Relaxed crystal structures

InRh(BO3)2 (R-3), relaxed in r2SCAN:
{"group": "R-3", "cell": {"a": 4.745, "c": 15.03}, "sites": [["In", "3a", 0, 0, 0], ["Rh", "3b", 0, 0, 0.5], ["B", "6c", 0, 0, 0.2443], ["O", "18f", 0.2835, -0.0119, 0.2466]]}

InIr(BO3)2 (R-3), relaxed in r2SCAN:
{"group": "R-3", "cell": {"a": 4.765, "c": 15.076}, "sites": [["In", "3a", 0, 0, 0], ["Ir", "3b", 0, 0, 0.5], ["B", "6c", 0, 0, 0.2451], ["O", "18f", 0.283, -0.0106, 0.2471]]}

In3Ir(BO3)4 (P-1), relaxed in r2SCAN:
{"group": "P-1", "cell": {"a": 4.804, "b": 5.801, "c": 8.313, "alpha": 103.8, "beta": 89.97, "gamma": 114.51}, "sites": [["Ir", "1a", 0, 0, 0], ["In", "1f", 0.5, 0, 0.5], ["In", "2i", 0.7473, 0.4991, 0.2461], ["B", "2i", 0.3775, 0.7601, 0.1233], ["B", "2i", 0.8805, 0.7552, 0.629], ["O", "2i", 0.2364, 0.7441, 0.2661], ["O", "2i", 0.6647, 0.7585, 0.1191], ["O", "2i", 0.2291, 0.7621, 0.9828], ["O", "2i", 0.7399, 0.7649, 0.774], ["O", "2i", 0.1631, 0.751, 0.627], ["O", "2i", 0.7325, 0.7477, 0.4848]]}

In4HfRu(BO3)6 (P-1), relaxed in r2SCAN:
{"group": "P-1", "cell": {"a": 8.364, "b": 8.348, "c": 5.837, "alpha": 76.04, "beta": 76.22, "gamma": 120.09}, "sites": [["Ru", "1a", 0, 0, 0], ["Hf", "1h", 0.5, 0.5, 0.5], ["In", "2i", 0.3311, 0.6704, -0.0006], ["In", "2i", 0.8367, 0.164, 0.4975], ["B", "2i", 0.7504, 0.7496, 0.7527], ["B", "2i", 0.0846, 0.4151, 0.7489], ["B", "2i", 0.412, 0.0818, 0.7521], ["O", "2i", 0.8406, 0.6502, 0.756], ["O", "2i", 0.5598, 0.6517, 0.7437], ["O", "2i", 0.8401, 0.9358, 0.7566], ["O", "2i", 0.1873, 0.3267, 0.7403], ["O", "2i", 0.8958, 0.3206, 0.7471], ["O", "2i", 0.1779, 0.6053, 0.75], ["O", "2i", 0.5119, 0.9915, 0.7516], ["O", "2i", 0.2237, 0.9859, 0.755], ["O", "2i", 0.5114, 0.2784, 0.7425]]}

In5Os(BO3)6 (P-1), relaxed in r2SCAN:
{"group": "P-1", "cell": {"a": 8.348, "b": 8.348, "c": 5.832, "alpha": 76.21, "beta": 76.19, "gamma": 120.01}, "sites": [["Os", "1a", 0, 0, 0], ["In", "1h", 0.5, 0.5, 0.5], ["In", "2i", 0.3328, 0.6661, -0.0006], ["In", "2i", 0.8313, 0.1652, 0.5003], ["B", "2i", 0.7541, 0.7526, 0.7524], ["B", "2i", 0.08, 0.4101, 0.7548], ["B", "2i", 0.4118, 0.0834, 0.7549], ["O", "2i", 0.8467, 0.6556, 0.7478], ["O", "2i", 0.5657, 0.6621, 0.7463], ["O", "2i", 0.8484, 0.9416, 0.7585], ["O", "2i", 0.1738, 0.3128, 0.7613], ["O", "2i", 0.8917, 0.3193, 0.7511], ["O", "2i", 0.1792, 0.6026, 0.7482], ["O", "2i", 0.5069, 0.9882, 0.7486], ["O", "2i", 0.219, 0.9863, 0.76], ["O", "2i", 0.5108, 0.2743, 0.7513]]}

In7Re(BO3)8 (P-1), relaxed in r2SCAN:
{"group": "P-1", "cell": {"a": 9.651, "b": 5.861, "c": 8.364, "alpha": 103.78, "beta": 90.07, "gamma": 114.34}, "sites": [["Re", "1a", 0, 0, 0], ["In", "1d", 0.5, 0, 0], ["In", "2i", 0.2504, 0.0003, 0.5005], ["In", "2i", 0.3733, 0.4987, 0.2478], ["In", "2i", 0.875, 0.5018, 0.2498], ["B", "2i", 0.1848, 0.7512, 0.1245], ["B", "2i", 0.6898, 0.7526, 0.1238], ["B", "2i", 0.4377, 0.7492, 0.6243], ["B", "2i", 0.94, 0.7547, 0.6288], ["O", "2i", 0.1161, 0.7479, 0.2682], ["O", "2i", 0.6179, 0.7478, 0.2659], ["O", "2i", 0.3264, 0.7467, 0.121], ["O", "2i", 0.8336, 0.756, 0.1237], ["O", "2i", 0.1126, 0.7552, 0.9835], ["O", "2i", 0.6164, 0.7508, 0.9824], ["O", "2i", 0.3662, 0.7507, 0.7665], ["O", "2i", 0.8712, 0.7592, 0.774], ["O", "2i", 0.0811, 0.7504, 0.6259], ["O", "2i", 0.5803, 0.75, 0.6256], ["O", "2i", 0.3671, 0.7495, 0.4813], ["O", "2i", 0.8658, 0.7498, 0.4869]]}

In5Os(BO3)6 (P-3), relaxed in r2SCAN:
{"group": "P-3", "cell": {"a": 4.82, "c": 15.373}, "sites": [["Os", "1a", 0, 0, 0], ["In", "1b", 0, 0, 0.5], ["In", "2d", "1/3", "2/3", 0.1615], ["In", "2d", "1/3", "2/3", 0.6691], ["B", "2d", "1/3", "2/3", 0.9228], ["B", "2c", 0, 0, 0.2465], ["B", "2d", "1/3", "2/3", 0.4155], ["O", "6g", 0.3757, 0.323, 0.0785], ["O", "6g", 0.285, -0.0006, 0.2465], ["O", "6g", 0.048, 0.6666, 0.4155]]}

In5Os(BO3)6 (P321), relaxed in r2SCAN:
{"group": "P321", "cell": {"a": 4.819, "c": 30.723}, "sites": [["Os", "2d", "1/3", "2/3", 0.9621], ["In", "2c", 0, 0, 0.1191], ["In", "2d", "1/3", "2/3", 0.2039], ["In", "2d", "1/3", "2/3", 0.7115], ["In", "2c", 0, 0, 0.3731], ["In", "2d", "1/3", "2/3", 0.4577], ["B", "1a", 0, 0, 0], ["B", "2d", "1/3", "2/3", 0.0769], ["B", "2d", "1/3", "2/3", 0.8384], ["B", "2c", 0, 0, 0.2462], ["B", "2d", "1/3", "2/3", 0.3308], ["B", "2d", "1/3", "2/3", 0.5846], ["B", "1b", 0, 0, 0.5], ["O", "3e", 0.2875, 0, 0], ["O", "6g", 0.0418, 0.6557, 0.0775], ["O", "6g", 0.9518, 0.3327, 0.1616], ["O", "6g", 0.7146, -0.0001, 0.2462], ["O", "6g", 0.6187, 0.6667, 0.3308], ["O", "6g", 0.3813, 0.3333, 0.4154], ["O", "3f", 0.2853, 0, 0.5]]}

In4TiRu(BO3)6 (P-1), relaxed in r2SCAN:
{"group": "P-1", "cell": {"a": 8.292, "b": 8.272, "c": 5.789, "alpha": 75.98, "beta": 76.22, "gamma": 119.88}, "sites": [["Ru", "1a", 0, 0, 0], ["Ti", "1h", 0.5, 0.5, 0.5], ["In", "2i", 0.3358, 0.6702, -0.0014], ["In", "2i", 0.8347, 0.167, 0.498], ["B", "2i", 0.7493, 0.748, 0.7515], ["B", "2i", 0.0863, 0.4112, 0.7512], ["B", "2i", 0.4112, 0.0879, 0.7491], ["O", "2i", 0.844, 0.6518, 0.7531], ["O", "2i", 0.5613, 0.6538, 0.7382], ["O", "2i", 0.839, 0.9356, 0.7626], ["O", "2i", 0.186, 0.317, 0.7468], ["O", "2i", 0.8953, 0.3185, 0.7515], ["O", "2i", 0.1812, 0.6033, 0.7493], ["O", "2i", 0.5101, 0.9948, 0.7497], ["O", "2i", 0.218, 0.9854, 0.7588], ["O", "2i", 0.5098, 0.285, 0.7364]]}

In8ZrRu(BO3)10 (P-1), relaxed in r2SCAN:
{"group": "P-1", "cell": {"a": 7.575, "b": 8.376, "c": 9.01, "alpha": 81.07, "beta": 100.43, "gamma": 111.6}, "sites": [["Ru", "1a", 0, 0, 0], ["Zr", "1d", 0.5, 0, 0], ["In", "2i", 0.1973, 0.5976, 0.7988], ["In", "2i", 0.3999, 0.2022, 0.5982], ["In", "2i", 0.7037, 0.6026, 0.8023], ["In", "2i", 0.9027, 0.1979, 0.6026], ["B", "2i", 0.4499, 0.1016, 0.2992], ["B", "2i", 0.6513, 0.7017, 0.1003], ["B", "2i", 0.8523, 0.2965, 0.9004], ["B", "2i", 0.0513, 0.8998, 0.7027], ["B", "2i", 0.2501, 0.5012, 0.4984], ["O", "2i", 0.5084, 0.2718, 0.243], ["O", "2i", 0.506, 0.9881, 0.238], ["O", "2i", 0.3385, 0.043, 0.4137], ["O", "2i", 0.7022, 0.8731, 0.0417], ["O", "2i", 0.7069, 0.587, 0.044], ["O", "2i", 0.536, 0.6441, 0.2136], ["O", "2i", 0.9068, 0.4682, 0.846], ["O", "2i", 0.9092, 0.1849, 0.844], ["O", "2i", 0.7314, 0.238, 0.0127], ["O", "2i", 0.11, 0.0705, 0.6433], ["O", "2i", 0.108, 0.7862, 0.6434], ["O", "2i", 0.9387, 0.8433, 0.816], ["O", "2i", 0.3065, 0.6722, 0.4419], ["O", "2i", 0.3075, 0.388, 0.4412], ["O", "2i", 0.1367, 0.4433, 0.6126]]}

In8ZrRu(BO3)10 (P1), relaxed in r2SCAN:
{"group": "P1", "cell": {"a": 7.6, "b": 8.366, "c": 8.996, "alpha": 81.19, "beta": 100.49, "gamma": 111.63}, "sites": [["Ru", "1a", 0, 0.0003, 0.0013], ["Zr", "1a", 0.2949, 0.3956, 0.1955], ["In", "1a", 0.5006, 0, -0.0006], ["In", "1a", 0.1983, 0.6019, 0.7969], ["In", "1a", 0.8001, 0.4003, 0.2001], ["In", "1a", 0.4005, 0.2001, 0.6034], ["In", "1a", 0.6001, 0.8004, 0.4], ["In", "1a", 0.7056, 0.6045, 0.8023], ["In", "1a", 0.8997, 0.1971, 0.6057], ["In", "1a", 0.0976, 0.8017, 0.3974], ["B", "1a", 0.4474, 0.0984, 0.3009], ["B", "1a", 0.5502, 0.8987, 0.7008], ["B", "1a", 0.652, 0.7019, 0.0997], ["B", "1a", 0.3485, 0.2963, 0.8999], ["B", "1a", 0.8521, 0.2981, 0.9021], ["B", "1a", 0.1504, 0.7035, 0.0986], ["B", "1a", 0.0502, 0.9017, 0.7022], ["B", "1a", 0.9472, 0.1002, 0.2999], ["B", "1a", 0.2495, 0.5014, 0.4984], ["B", "1a", 0.748, 0.4987, 0.4997], ["O", "1a", 0.4993, 0.2711, 0.2425], ["O", "1a", 0.4923, 0.7278, 0.7575], ["O", "1a", 0.5072, 0.9877, 0.244], ["O", "1a", 0.4931, 0.013, 0.7567], ["O", "1a", 0.336, 0.0439, 0.4153], ["O", "1a", 0.6635, 0.9551, 0.5867], ["O", "1a", 0.707, 0.8709, 0.046], ["O", "1a", 0.2918, 0.1277, 0.9558], ["O", "1a", 0.707, 0.5848, 0.0452], ["O", "1a", 0.2935, 0.4128, 0.9605], ["O", "1a", 0.5306, 0.637, 0.212], ["O", "1a", 0.4641, 0.3592, 0.7873], ["O", "1a", 0.9082, 0.4698, 0.844], ["O", "1a", 0.0998, 0.5292, 0.1575], ["O", "1a", 0.9094, 0.1855, 0.8462], ["O", "1a", 0.0918, 0.8126, 0.1568], ["O", "1a", 0.7375, 0.2444, 0.0161], ["O", "1a", 0.2639, 0.7555, 0.9852], ["O", "1a", 0.1083, 0.0721, 0.6415], ["O", "1a", 0.8913, 0.9301, 0.3561], ["O", "1a", 0.1032, 0.7863, 0.6416], ["O", "1a", 0.8904, 0.2139, 0.3575], ["O", "1a", 0.9391, 0.8459, 0.8164], ["O", "1a", 0.0671, 0.1621, 0.1889], ["O", "1a", 0.3069, 0.672, 0.4432], ["O", "1a", 0.6912, 0.3277, 0.5554], ["O", "1a", 0.3053, 0.3884, 0.4358], ["O", "1a", 0.6894, 0.6116, 0.5561], ["O", "1a", 0.1377, 0.4419, 0.6125], ["O", "1a", 0.8616, 0.5563, 0.3855]]}
